Relaxed structures: Pnnm NiSb2(010) on P6/mmm TaB2(10-11)

4 cells of NiSb2(010) on 6 of TaB2(10-11), with [10-2] along [2-1-1-3]; the film is strained by +1.8% and −3.0% in the plane and +0.5% along its normal. The learned potential PET-MAD placed the film on the substrate, for up to three pairs of terminations. DFT then relaxed up to 6 Å on each side of the interface, with the rest of the substrate held and the rest of the film rigid, and the same atoms of each slab alone.

The interface (72 B, 16 Ni, 32 Sb and 36 Ta atoms), relaxed in r2SCAN+rVV10:
156
Lattice="-3.082 -8.5047 0 9.2459 0 0 0 0 38.4" pbc="T T F"
B 0.002 -6.666 7.078
B 3.084 -6.666 7.078
B 6.166 -6.666 7.078
B 1.543 -2.414 7.078
B 4.625 -2.414 7.078
B 7.707 -2.414 7.078
B -1.54 -6.013 7.353
B 1.542 -6.013 7.353
B 4.624 -6.013 7.353
B 0.001 -1.761 7.353
B 3.083 -1.761 7.353
B 6.165 -1.761 7.353
Ta -1.54 -8.447 7.484
Ta 1.542 -8.447 7.484
Ta 4.624 -8.447 7.484
Ta 0.001 -4.194 7.484
Ta 3.083 -4.194 7.484
Ta 6.165 -4.194 7.484
B -1.54 -4.918 9.119
B 1.542 -4.918 9.119
B 4.624 -4.918 9.119
B 0.001 -0.666 9.119
B 3.083 -0.666 9.119
B 6.165 -0.666 9.119
Ta 0.001 -6.734 9.475
Ta 3.083 -6.734 9.475
Ta 6.165 -6.734 9.475
Ta 1.542 -2.481 9.475
Ta 4.624 -2.481 9.475
Ta 7.706 -2.481 9.475
B 0 -4.327 9.798
B 3.082 -4.327 9.798
B 6.164 -4.327 9.798
B 1.541 -0.075 9.798
B 4.623 -0.075 9.798
B 7.705 -0.075 9.798
B -1.541 -7.432 11.19
B 1.541 -7.432 11.19
B 4.623 -7.432 11.19
B 0 -3.18 11.19
B 3.082 -3.18 11.19
B 6.164 -3.18 11.19
Ta -1.541 -5.023 11.532
Ta 1.541 -5.023 11.532
Ta 4.623 -5.023 11.532
Ta 0 -0.771 11.532
Ta 3.082 -0.771 11.532
Ta 6.164 -0.771 11.532
B 0 -6.873 11.88
B 3.082 -6.873 11.88
B 6.164 -6.873 11.88
B 1.541 -2.62 11.88
B 4.623 -2.62 11.88
B 7.705 -2.62 11.88
B 0 -5.756 13.266
B 3.082 -5.756 13.266
B 6.164 -5.756 13.266
B 1.541 -1.504 13.266
B 4.623 -1.504 13.266
B 7.705 -1.504 13.266
Ta -1.546 -7.599 13.595
Ta 1.537 -7.599 13.606
Ta 4.616 -7.598 13.602
Ta -0.004 -3.345 13.592
Ta 3.076 -3.347 13.59
Ta 6.152 -3.347 13.603
B 6.159 -0.929 13.949
B -1.534 -5.187 13.954
B 1.541 -5.187 13.961
B 4.621 -5.187 13.966
B -0.001 -0.931 13.956
B 3.082 -0.935 13.957
B -0.008 -8.306 15.341
B 7.695 -4.054 15.342
B 3.069 -8.311 15.364
B 6.155 -8.3 15.353
B 1.53 -4.052 15.35
B 4.618 -4.052 15.361
Ta -0.002 -5.91 15.696
Ta 3.076 -5.905 15.694
Ta 6.164 -5.886 15.659
Ta 1.526 -1.655 15.671
Ta 4.612 -1.649 15.668
Ta 7.692 -1.643 15.657
B -1.554 -7.724 16.039
B 4.618 -7.733 16.041
B -0.001 -3.481 16.019
B 3.069 -3.478 16.033
B 6.155 -3.472 16.043
B 1.538 -7.733 16.057
B 4.635 -6.601 17.486
B 3.067 -2.376 17.524
B -0.036 -2.333 17.484
Ta -0.003 -8.442 17.649
B -1.524 -6.636 17.607
B 1.53 -6.606 17.619
Ta 3.09 -8.471 17.722
Ta 6.147 -8.435 17.689
Ta 1.507 -4.195 17.689
Ta 4.623 -4.18 17.676
Ta 7.728 -4.179 17.676
B 6.161 -2.363 17.666
B 6.163 -6.07 18.069
B 3.095 -6.014 18.143
B 1.515 -1.763 18.09
B 4.595 -1.81 18.081
B 7.702 -1.75 18.055
B -0.002 -6.036 18.226
Ni -0.034 -4.998 20.133
Sb 6.519 -4.789 20.09
Sb 3.707 -6.939 20.238
Sb 0.961 -2.679 20.185
Sb 3.806 -0.656 20.225
Ni 6.068 -7.019 21.044
Ni 6.124 -0.64 21.079
Ni 3.105 -2.81 21.288
Sb -0.753 -7.052 21.706
Sb 2.211 -5.071 21.819
Sb 8.547 -0.818 21.759
Sb 5.47 -2.883 21.942
Sb -0.762 -3.986 23.132
Sb 2.344 -8.201 23.273
Sb 5.397 -6.093 23.272
Sb 2.342 -1.792 23.359
Ni -0.062 -7.996 24.099
Ni 2.998 -5.932 24.136
Ni -0.068 -1.696 24.093
Ni 6.132 -3.837 24.154
Sb -2.467 -7.908 24.993
Sb 0.602 -5.734 24.978
Sb 3.722 -3.683 25.036
Sb 6.805 -1.544 25
Sb 3.719 -6.854 26.376
Sb 6.801 -4.728 26.376
Sb 0.637 -2.602 26.376
Sb 3.719 -0.475 26.376
Ni 6.116 -7.01 27.251
Ni -0.048 -4.884 27.251
Ni 3.034 -2.757 27.251
Ni 6.116 -0.631 27.251
Sb -0.742 -7.155 28.101
Sb 2.34 -5.029 28.101
Sb 5.422 -2.903 28.101
Sb 8.504 -0.777 28.101
Sb 2.456 -8.368 29.7
Sb 5.538 -6.242 29.7
Sb -0.626 -4.116 29.7
Sb 2.456 -1.99 29.7
Ni -0.014 -8.101 30.224
Ni 3.068 -5.974 30.224
Ni 6.15 -3.848 30.224
Ni -0.014 -1.722 30.224
Sb -2.264 -8.15 31.362
Sb 0.818 -6.024 31.362
Sb 3.9 -3.898 31.362
Sb 6.982 -1.772 31.362

The strained slab of Pnnm NiSb2(010) alone (16 Ni and 32 Sb atoms), relaxed in r2SCAN+rVV10:
48
Lattice="-3.082 -8.5047 0 9.2459 0 0 0 0 25.6" pbc="T T F"
Sb 3.919 -7.089 7.168
Sb 7.001 -4.962 7.167
Sb 0.836 -2.836 7.167
Sb 3.918 -0.71 7.167
Ni 6.186 -7.069 8.26
Ni 0.022 -4.942 8.26
Ni 3.103 -2.816 8.26
Ni 6.185 -0.691 8.26
Sb -0.612 -7.303 8.834
Sb 2.47 -5.177 8.834
Sb 5.551 -3.051 8.834
Sb 8.633 -0.924 8.834
Sb 2.33 -8.187 10.352
Sb 5.412 -6.061 10.352
Sb -0.752 -3.935 10.352
Sb 2.33 -1.809 10.352
Ni -0.044 -8.063 11.251
Ni 3.038 -5.937 11.251
Ni 6.12 -3.811 11.251
Ni -0.044 -1.685 11.251
Sb -2.441 -7.91 12.118
Sb 0.641 -5.784 12.118
Sb 3.723 -3.658 12.118
Sb 6.805 -1.532 12.118
Sb 3.727 -6.847 13.491
Sb 6.809 -4.72 13.491
Sb 0.645 -2.594 13.491
Sb 3.727 -0.468 13.491
Ni 6.124 -7.003 14.366
Ni -0.04 -4.876 14.366
Ni 3.042 -2.75 14.366
Ni 6.124 -0.624 14.366
Sb -0.734 -7.148 15.216
Sb 2.348 -5.022 15.216
Sb 5.43 -2.896 15.216
Sb 8.512 -0.77 15.216
Sb 2.464 -8.361 16.816
Sb 5.546 -6.235 16.816
Sb -0.618 -4.109 16.816
Sb 2.464 -1.983 16.816
Ni -0.007 -8.093 17.339
Ni 3.075 -5.967 17.339
Ni 6.157 -3.841 17.339
Ni -0.006 -1.715 17.339
Sb -2.256 -8.143 18.477
Sb 0.826 -6.017 18.477
Sb 3.908 -3.891 18.477
Sb 6.99 -1.765 18.477
